Relaxed point defects in Cs2Te (Pnma)

Each is one defect in a periodic cell, named by the atoms that it adds and removes. Nearby atoms may have rearranged, and its site needn't be the most stable one. Unless it was free, the lattice is the bulk crystal's, which may come from another functional.

Sb in place of one Te atom (Cs32SbTe15, charge -1), relaxed in r2SCAN+rVV10:
48
Lattice="-8.3537 0 11.5292 -8.3537 0 -11.5292 -8.3537 -12.1075 0" pbc="T T T"
Te -10.216 -1.534 -10.34
Cs -16.453 -10.596 -9.187
Cs -12.286 -4.651 -8.103
Te -14.547 -7.616 -6.958
Te -6.189 -1.463 -6.958
Cs -10.073 -1.523 -6.625
Cs -15.373 -10.593 -4.858
Cs -15.106 -4.61 -4.893
Cs -6.747 -4.468 -4.894
Te -19.116 -10.595 -4.594
Te -10.585 -4.598 -4.606
Cs -12.778 -7.719 -3.474
Cs -4.424 -1.358 -3.473
Cs -12.777 -1.62 -3.406
Cs -8.603 -7.614 -2.364
Cs -16.941 -7.629 -2.227
Cs -8.587 -1.459 -2.23
Te -23.12 -10.596 -1.196
Sb -14.721 -10.595 -1.157
Te -6.417 -4.566 -1.211
Te -14.772 -4.518 -1.203
Cs -19.295 -10.595 -0.866
Cs -10.908 -10.592 -0.87
Cs -10.906 -4.566 -0.912
Cs -14.042 -7.533 0.836
Cs -5.697 -1.551 0.839
Cs -5.874 -7.587 0.88
Cs -14.223 -1.495 0.875
Te -18.747 -7.541 1.201
Te -10.21 -7.548 1.186
Te -10.393 -1.543 1.199
Cs -16.472 -10.596 2.209
Cs -16.443 -4.574 2.315
Cs -8.086 -4.508 2.319
Cs -12.333 -10.597 3.249
Cs -12.284 -4.426 3.427
Cs -20.623 -10.588 3.521
Te -14.401 -7.502 4.575
Te -6.054 -1.574 4.568
Cs -18.173 -7.601 4.887
Cs -10.076 -7.555 4.907
Cs -9.827 -1.479 4.886
Cs -14.875 -10.593 6.591
Te -18.751 -10.593 6.938
Te -10.589 -4.474 6.915
Cs -12.776 -7.459 8.123
Cs -8.605 -1.467 9.166
Cs -10.903 -4.518 10.622

Sb in place of one Te atom (Cs32SbTe15, charge +1), relaxed in r2SCAN+rVV10:
48
Lattice="-8.3537 0 11.5292 -8.3537 0 -11.5292 -8.3537 -12.1075 0" pbc="T T T"
Cs -13.805 -7.599 -10.705
Cs -16.424 -10.592 -9.541
Cs -12.265 -4.343 -8.098
Te -14.418 -7.449 -7.102
Cs -9.948 -7.489 -6.573
Cs -9.816 -1.255 -6.505
Cs -14.439 -10.593 -5.297
Cs -15.144 -4.416 -4.989
Te -10.616 -4.412 -4.611
Te -10.695 -10.592 -4.52
Te -17.723 -10.597 -3.707
Cs -12.885 -7.364 -3.567
Cs -4.53 -1.717 -3.565
Cs -12.741 -1.463 -3.384
Cs -17.006 -7.144 -2.27
Cs -8.653 -1.938 -2.27
Cs -8.677 -7.768 -2.182
Sb -15.468 -10.596 -1.796
Te -22.887 -10.597 -1.286
Te -6.38 -4.724 -1.231
Te -14.736 -4.352 -1.233
Cs -11.816 -10.591 -0.977
Cs -10.984 -4.67 -0.851
Cs -19.199 -10.594 -0.481
Cs -14.501 -7.52 0.796
Cs -6.147 -1.559 0.797
Cs -13.805 -1.482 0.827
Te -10.548 -7.77 1.189
Te -2.194 -1.309 1.182
Te -18.482 -7.404 1.291
Te -10.132 -1.677 1.29
Cs -8.151 -4.876 2.24
Cs -16.505 -4.205 2.24
Cs -16.465 -10.594 2.488
Cs -20.521 -10.596 3.339
Cs -12.269 -10.593 3.358
Cs -12.265 -4.737 3.434
Te -14.413 -1.635 4.428
Te -14.402 -7.739 4.591
Te -6.051 -1.338 4.59
Cs -9.817 -7.827 5.024
Cs -9.947 -1.594 4.959
Cs -15.148 -4.666 6.542
Cs -15.368 -10.593 6.68
Te -10.614 -4.668 6.915
Cs -12.742 -7.617 8.145
Cs -8.676 -1.311 9.345
Cs -10.981 -4.413 10.676

Sb in place of one Te atom (Cs32SbTe15, charge +3, atomic moments summing to 0.9 μB), relaxed in r2SCAN+rVV10:
48
Lattice="-8.3537 0 11.5292 -8.3537 0 -11.5292 -8.3537 -12.1075 0" pbc="T T T"
Cs -13.928 -7.615 -10.673
Cs -16.46 -10.592 -9.249
Cs -12.33 -4.301 -8.092
Te -14.443 -7.518 -7.008
Cs -9.867 -1.316 -6.56
Cs -14.518 -10.592 -4.967
Cs -15.103 -4.42 -5.007
Te -10.751 -10.592 -4.647
Te -10.589 -4.453 -4.647
Te -18.013 -10.595 -3.618
Cs -12.714 -7.299 -3.552
Cs -4.359 -1.778 -3.545
Cs -12.802 -1.524 -3.373
Cs -16.934 -7.009 -2.539
Cs -8.581 -2.072 -2.535
Cs -8.66 -7.476 -2.292
Sb -16.291 -10.592 -1.445
Te -6.301 -4.645 -1.2
Te -14.657 -4.436 -1.2
Cs -10.66 -10.594 -0.941
Cs -10.956 -4.575 -0.807
Cs -19.894 -10.598 -0.498
Cs -14.352 -7.613 0.813
Cs -6.001 -1.469 0.814
Cs -13.93 -1.465 0.855
Te -18.329 -7.677 1.008
Te -9.981 -1.41 1.012
Te -10.485 -7.637 1.248
Te -2.134 -1.445 1.246
Cs -8.123 -4.744 2.277
Cs -16.475 -4.339 2.277
Cs -16.582 -10.596 2.842
Cs -12.282 -10.597 3.271
Cs -20.638 -10.591 3.42
Cs -12.327 -4.776 3.434
Te -14.432 -1.559 4.521
Te -14.438 -7.726 4.596
Te -6.092 -1.354 4.598
Cs -18.367 -7.469 4.809
Cs -10.02 -1.61 4.811
Cs -9.88 -7.765 4.971
Cs -15.094 -4.659 6.522
Cs -15.42 -10.593 6.719
Te -10.596 -4.623 6.886
Cs -12.803 -7.559 8.161
Cs -8.659 -1.605 9.237
Te -15.064 -10.594 10.324
Cs -10.956 -4.51 10.724

Sb in place of one Te atom (Cs32SbTe15, charge +2, atomic moments summing to 0.4 μB), relaxed in r2SCAN+rVV10:
48
Lattice="-8.3537 0 11.5292 -8.3537 0 -11.5292 -8.3537 -12.1075 0" pbc="T T T"
Cs -13.864 -7.601 -10.716
Cs -16.41 -10.589 -9.344
Cs -12.286 -4.338 -8.075
Te -14.423 -7.476 -7.087
Cs -10.011 -7.483 -6.668
Cs -9.876 -1.297 -6.49
Cs -14.469 -10.557 -5.212
Cs -15.128 -4.437 -4.998
Te -10.761 -10.578 -4.63
Te -10.625 -4.444 -4.587
Te -17.829 -10.592 -3.681
Cs -4.493 -1.733 -3.553
Cs -12.84 -7.357 -3.538
Cs -12.825 -1.503 -3.363
Cs -17.031 -7.027 -2.412
Cs -8.669 -7.518 -2.279
Cs -8.719 -1.982 -2.263
Sb -15.74 -10.504 -1.759
Te -6.357 -4.658 -1.219
Te -14.729 -4.407 -1.207
Cs -10.831 -10.591 -0.958
Cs -11.038 -4.651 -0.795
Cs -19.548 -10.698 -0.513
Cs -14.419 -7.582 0.796
Cs -13.953 -1.486 0.847
Cs -6.11 -1.503 0.817
Te -18.444 -7.585 1.139
Te -10.485 -7.696 1.238
Te -2.146 -1.394 1.244
Te -10.189 -1.642 1.271
Cs -8.127 -4.796 2.265
Cs -16.491 -4.335 2.293
Cs -16.546 -10.639 2.611
Cs -12.293 -10.58 3.305
Cs -20.576 -10.64 3.351
Cs -12.286 -4.681 3.438
Te -14.47 -1.572 4.479
Te -14.432 -7.715 4.59
Te -6.059 -1.347 4.612
Cs -9.958 -1.586 4.934
Cs -9.86 -7.741 5.008
Cs -15.152 -4.635 6.536
Cs -15.43 -10.578 6.668
Te -10.645 -4.628 6.941
Cs -12.805 -7.58 8.153
Cs -8.681 -1.549 9.265
Te -14.85 -10.59 10.271
Cs -11.004 -4.473 10.745
